Relaxed structures: P63/mmc Co(0001) on R-3c AlF3(10-11)

8 cells of Co(0001) on 2 of AlF3(10-11), with [11-20] along [01-1-1]; the film is strained by +2.6% and −2.8% in the plane and +0.1% along its normal. The learned potential PET-MAD placed the film on the substrate, for up to three pairs of terminations. DFT then relaxed up to 6 Å on each side of the interface, with the rest of the substrate held and the rest of the film rigid, and the same atoms of each slab alone.

The interface (20 Al, 48 Co and 60 F atoms), relaxed in r2SCAN+rVV10:
128
Lattice="-2.3976 4.3842 0 -7.1927 -4.3842 0 0 0 44.8" pbc="T T F"
F -0.258 0.2 6.527
F -4.741 0.969 6.615
F -2.261 1.259 7.805
Al -0.448 0.777 8.042
Al -4.095 0.771 8.097
F -7.07 -2.062 8.622
F -8.365 0.071 8.623
F -3.382 -0.694 8.655
F -5.738 0.097 9.062
F -4.139 2.031 9.256
F -1.022 -0.006 9.523
Al -7.223 -0.689 9.791
Al -2.388 -0.946 10.159
F -8.625 -1.727 10.575
F -3.782 -1.838 10.676
F -2.916 0.543 11.013
F -7.65 0.573 10.981
F -6.187 -1.498 11.131
F -3.843 2.887 11.527
Al -4.828 -2.394 11.985
Al -2.367 1.993 11.987
F -5.752 1.086 12.579
F -0.957 1.087 12.579
F -4.311 -0.973 12.977
F -1.913 3.411 12.977
F -5.752 -3.033 13.375
F -3.354 1.351 13.375
Al -7.193 -3.933 13.962
Al -4.795 0.451 13.962
F -1.441 -0.45 14.549
F -6.236 -0.45 14.549
F -7.677 -2.51 14.947
F -5.28 1.875 14.947
F -8.634 -0.185 15.345
F -3.839 -0.185 15.345
Al -7.193 -1.086 15.932
Al -2.398 -1.086 15.932
F -5.752 -1.986 16.519
F -3.354 2.398 16.519
F -6.708 0.338 16.918
F -1.913 0.338 16.918
F -8.149 -1.722 17.316
F -3.354 -1.722 17.316
Al -4.795 -2.622 17.902
Al -2.398 1.762 17.902
F -6.236 -3.523 18.489
F -3.839 0.861 18.489
F -5.28 -1.199 18.888
F -2.882 3.186 18.888
F -6.236 1.126 19.286
F -1.441 1.126 19.286
Al -7.193 -4.159 19.873
Al -4.795 0.225 19.873
F -8.149 -0.675 20.46
F -3.354 -0.675 20.46
F -6.708 -2.735 20.858
F -4.311 1.649 20.858
F -5.751 -0.416 21.259
F -0.966 -0.406 21.263
Al -2.413 -1.309 21.841
Al -7.192 -1.318 21.854
F -1.49 2.203 22.377
F -3.838 -2.223 22.454
F -2.967 0.127 22.78
F -7.621 0.11 22.86
F -6.224 -1.966 23.248
F -3.861 2.459 23.242
Al -2.436 1.525 23.771
Al -4.768 -2.844 23.867
F -0.949 0.574 24.125
F -5.691 0.736 24.515
F -1.828 2.921 24.747
F -4.269 -1.44 24.887
F -8.148 0.826 25.215
F -3.3 0.855 25.219
Al -0.105 -0.007 25.532
Al -4.791 -0.036 25.881
F -3.698 3.351 26.249
F -6.27 -0.921 26.259
F -7.803 -3.03 26.483
Co -6.091 -1.05 28.311
Co -4.872 1.085 28.328
Co -3.691 3.272 28.329
Co -7.286 -3.268 28.415
Co -3.686 -1.084 28.377
Co -7.269 1.145 28.426
Co -2.52 1.082 28.426
Co -8.477 -1.084 28.495
Co -6.1 -2.47 30.313
Co -7.282 -0.29 30.331
Co -4.904 -0.302 30.303
Co -2.5 -0.323 30.313
Co -6.088 1.893 30.328
Co -3.708 1.896 30.31
Co -1.308 1.867 30.35
Co -2.515 4.08 30.338
Co -7.276 -3.307 32.374
Co -8.476 -1.113 32.377
Co -6.078 -1.116 32.374
Co -3.685 -1.117 32.371
Co -7.28 1.079 32.375
Co -4.882 1.07 32.364
Co -2.488 1.073 32.371
Co -3.683 3.263 32.38
Co -6.092 -2.531 34.338
Co -7.291 -0.338 34.338
Co -4.893 -0.339 34.338
Co -2.496 -0.339 34.338
Co -6.092 1.854 34.338
Co -3.694 1.854 34.338
Co -1.297 1.854 34.338
Co -2.496 4.046 34.338
Co -7.291 -3.261 36.342
Co -8.489 -1.069 36.342
Co -6.092 -1.069 36.342
Co -3.694 -1.069 36.342
Co -7.291 1.123 36.342
Co -4.893 1.123 36.342
Co -2.496 1.123 36.342
Co -3.694 3.315 36.342
Co -6.092 -2.531 38.344
Co -7.291 -0.338 38.344
Co -4.893 -0.339 38.344
Co -2.496 -0.339 38.344
Co -6.092 1.854 38.344
Co -3.694 1.854 38.344
Co -1.297 1.854 38.344
Co -2.496 4.046 38.344

The slab of R-3c AlF3(10-11) alone (20 Al and 60 F atoms), relaxed in r2SCAN+rVV10:
80
Lattice="-2.3976 4.3842 0 -7.1927 -4.3842 0 0 0 34.56" pbc="T T F"
F -0.258 0.2 6.94
F -4.741 0.969 7.029
F -2.261 1.259 8.219
Al -4.095 0.771 8.51
Al -0.448 0.777 8.456
F -7.07 -2.062 9.035
F -8.365 0.071 9.036
F -3.382 -0.694 9.068
F -5.738 0.097 9.475
F -4.139 2.031 9.669
F -1.022 -0.006 9.936
Al -7.223 -0.689 10.204
Al -2.388 -0.946 10.572
F -8.625 -1.727 10.989
F -3.782 -1.838 11.09
F -2.916 0.543 11.426
F -7.65 0.573 11.394
F -6.187 -1.498 11.545
F -3.843 2.887 11.941
Al -4.828 -2.394 12.398
Al -2.367 1.993 12.401
F -5.752 1.086 12.993
F -0.957 1.087 12.993
F -4.311 -0.973 13.391
F -1.913 3.411 13.391
F -5.752 -3.033 13.789
F -3.354 1.351 13.789
Al -7.193 -3.933 14.376
Al -4.795 0.451 14.376
F -1.441 -0.45 14.963
F -6.236 -0.45 14.963
F -7.677 -2.51 15.361
F -5.28 1.875 15.361
F -8.634 -0.185 15.759
F -3.839 -0.185 15.759
Al -7.193 -1.086 16.346
Al -2.398 -1.086 16.346
F -5.752 -1.986 16.933
F -3.354 2.398 16.933
F -6.708 0.338 17.331
F -1.913 0.338 17.331
F -8.149 -1.722 17.729
F -3.354 -1.722 17.729
Al -4.795 -2.622 18.316
Al -2.398 1.762 18.316
F -6.236 -3.523 18.903
F -3.839 0.861 18.903
F -5.28 -1.199 19.301
F -2.882 3.186 19.301
F -6.236 1.126 19.699
F -1.441 1.126 19.699
Al -7.193 -4.159 20.286
Al -4.795 0.225 20.286
F -8.149 -0.675 20.873
F -3.354 -0.675 20.873
F -6.708 -2.735 21.271
F -4.311 1.649 21.271
F -5.74 -0.413 21.671
F -0.966 -0.404 21.671
Al -7.183 -1.31 22.248
Al -2.403 -1.311 22.277
F -1.451 2.203 22.804
F -3.821 -2.21 22.952
F -7.663 0.116 23.217
F -2.896 0.124 23.253
F -6.229 -1.926 23.648
F -3.81 2.448 23.646
Al -2.353 1.571 24.21
Al -4.863 -2.903 24.29
F -0.903 0.683 24.701
F -5.77 0.612 24.911
F -1.817 2.912 25.269
F -4.373 -1.52 25.378
F -8.207 0.796 25.585
F -3.267 0.9 25.624
Al -4.644 0.021 26.089
Al -0.229 -0.12 26.15
F -4.025 3.319 26.386
F -7.296 -3.664 27.558
F -5.196 0.047 27.603

The strained slab of P63/mmc Co(0001) alone (48 Co atoms), relaxed in r2SCAN+rVV10:
48
Lattice="-2.3976 4.3842 0 -7.1927 -4.3842 0 0 0 23.04" pbc="T T F"
Co -7.487 -3.182 6.558
Co -8.686 -0.99 6.558
Co -6.288 -0.99 6.558
Co -3.891 -0.99 6.558
Co -7.487 1.202 6.558
Co -5.09 1.202 6.558
Co -2.692 1.202 6.558
Co -3.891 3.394 6.558
Co -6.299 -2.407 8.485
Co -7.497 -0.215 8.485
Co -5.1 -0.215 8.485
Co -2.702 -0.215 8.485
Co -6.299 1.977 8.485
Co -3.901 1.977 8.485
Co -1.504 1.977 8.485
Co -2.702 4.169 8.485
Co -7.478 -3.209 10.546
Co -8.676 -1.017 10.546
Co -6.279 -1.017 10.546
Co -3.881 -1.017 10.546
Co -7.478 1.175 10.546
Co -5.08 1.175 10.546
Co -2.683 1.175 10.546
Co -3.881 3.367 10.545
Co -6.288 -2.439 12.521
Co -7.486 -0.247 12.521
Co -5.089 -0.247 12.521
Co -2.691 -0.247 12.521
Co -6.288 1.945 12.521
Co -3.89 1.945 12.521
Co -1.492 1.945 12.521
Co -2.691 4.137 12.521
Co -7.486 -3.17 14.524
Co -8.685 -0.977 14.524
Co -6.288 -0.977 14.524
Co -3.89 -0.977 14.524
Co -7.486 1.215 14.524
Co -5.089 1.215 14.524
Co -2.691 1.215 14.524
Co -3.89 3.407 14.524
Co -6.288 -2.439 16.527
Co -7.486 -0.247 16.527
Co -5.089 -0.247 16.527
Co -2.691 -0.247 16.527
Co -6.288 1.945 16.527
Co -3.89 1.945 16.527
Co -1.492 1.945 16.527
Co -2.691 4.137 16.527
